Relaxed structures: Al0.6875Ga0.3125As/In0.4375Al0.5625As on In0.4375Al0.5625As(001)

Each layer is strained to the substrate's lattice, and an alloy is one quasirandom cell.

Bulk Al0.6875Ga0.3125As, strained in its (001) plane (11 Al, 16 As and 5 Ga atoms), relaxed in r2SCAN+rVV10:
32
Lattice="8.2731 0 0 0 8.2731 0 0 0 10.9492" pbc="T T T"
Ga 4.138 0.001 0.684
Al 8.271 0.002 0.683
Al 4.139 4.135 0.688
Al 8.272 4.135 0.685
As 2.067 0 2.057
As 6.205 -0.001 2.058
As 2.068 4.137 2.052
As 6.206 4.138 2.053
Al 2.069 2.071 3.422
Al 6.204 2.071 3.421
Al 2.069 6.203 3.422
Al 6.204 6.203 3.422
As 0 2.067 4.79
As 4.137 2.066 4.788
As 4.137 6.207 4.787
As 8.272 6.207 4.789
Al 0.002 4.139 6.156
Ga 4.136 4.138 6.159
Al 0.001 8.272 6.159
Al 4.135 8.271 6.16
As 2.068 0.001 7.523
As 6.205 0 7.519
As 2.068 4.135 7.529
As 6.206 4.137 7.524
Al 2.069 2.065 8.896
Ga 6.204 2.066 8.897
Ga 2.069 6.207 8.896
Ga 6.204 6.207 8.896
As 0.001 2.07 10.268
As 4.135 2.07 10.265
As 0 6.204 10.272
As 4.137 6.203 10.27

A superlattice of the two layers (32 Al, 48 As, 6 Ga and 10 In atoms), relaxed in r2SCAN:
96
Lattice="8.2731 0 0 0 8.2731 0 0 0 33.9301" pbc="T T T"
Al 8.26 4.152 0.624
Al 8.26 8.26 0.633
Al 4.149 4.152 0.68
Ga 4.149 8.259 0.677
As 2.055 -0.001 2.017
As 2.054 4.138 2.008
As 6.219 4.154 2.04
As 6.219 8.257 2.048
Al 2.062 2.072 3.386
Al 6.211 2.072 3.393
Al 2.062 6.201 3.389
Al 6.212 6.201 3.42
As 0.003 2.067 4.769
As 4.135 2.066 4.755
As 0.007 6.206 4.778
As 4.131 6.207 4.763
Al 0.004 0 6.142
Al 4.133 0 6.141
Al 0.005 4.136 6.138
Ga 4.134 4.136 6.138
As 2.067 0.002 7.509
As 6.207 0 7.502
As 2.067 4.133 7.514
As 6.208 4.136 7.506
Al 2.065 2.065 8.883
Ga 6.207 2.067 8.885
Ga 2.066 6.205 8.886
Ga 6.208 6.206 8.886
As 4.133 2.07 10.24
As 0.004 2.07 10.269
As 0.001 6.202 10.279
As 4.136 6.201 10.252
Al 0.001 0.004 11.642
Ga 4.136 0.003 11.607
Al 0.001 4.132 11.649
Al 4.137 4.13 11.614
As 2.086 0.002 13.004
As 6.187 0.006 12.994
As 2.091 4.133 13.007
As 6.184 4.129 12.996
Al 6.169 6.207 14.345
Al 2.11 2.065 14.384
Al 6.165 2.065 14.378
Al 2.11 6.207 14.372
As 8.261 6.209 15.621
As 8.272 2.064 15.653
As 4.14 2.059 15.83
As 4.157 6.214 15.796
Al 4.152 4.151 17.188
In 8.248 4.15 17.218
Al 4.153 8.257 17.227
In 8.25 8.259 17.229
As 2.18 4.227 18.63
As 6.101 0.003 18.748
As 6.082 4.134 18.709
As 2.165 8.182 18.669
In 2.121 2.085 20.135
Al 6.153 2.086 20.105
Al 2.117 6.187 20.094
Al 6.156 6.188 20.09
As 8.27 6.105 21.393
As 8.158 2.167 21.516
As 4.14 6.203 21.532
As 4.26 2.068 21.659
Al 8.235 4.173 22.935
In 8.232 8.237 22.945
Al 4.166 4.17 22.952
Al 4.17 8.238 22.953
As 2.073 4.14 24.25
As 2.175 0.001 24.345
As 6.191 4.251 24.367
As 6.088 8.166 24.463
In 2.133 2.096 25.896
In 6.149 2.095 25.893
In 2.13 6.181 25.897
Al 6.155 6.184 25.895
As 8.169 6.201 27.259
As 0.003 2.072 27.38
As 4.257 6.184 27.474
As 4.143 2.083 27.593
Al 4.172 4.168 28.922
In 8.231 4.176 28.899
Al 4.173 8.237 28.894
In 8.234 8.233 28.888
As 2.16 4.259 30.319
As 2.166 8.152 30.304
As 6.105 4.14 30.45
As 6.103 8.268 30.432
In 2.099 2.065 31.756
Al 6.173 2.063 31.802
Al 2.099 6.21 31.796
Al 6.176 6.209 31.811
As 0.003 6.213 33.149
As 8.185 2.062 33.22
As 4.135 6.204 33.216
As 4.222 2.07 33.286
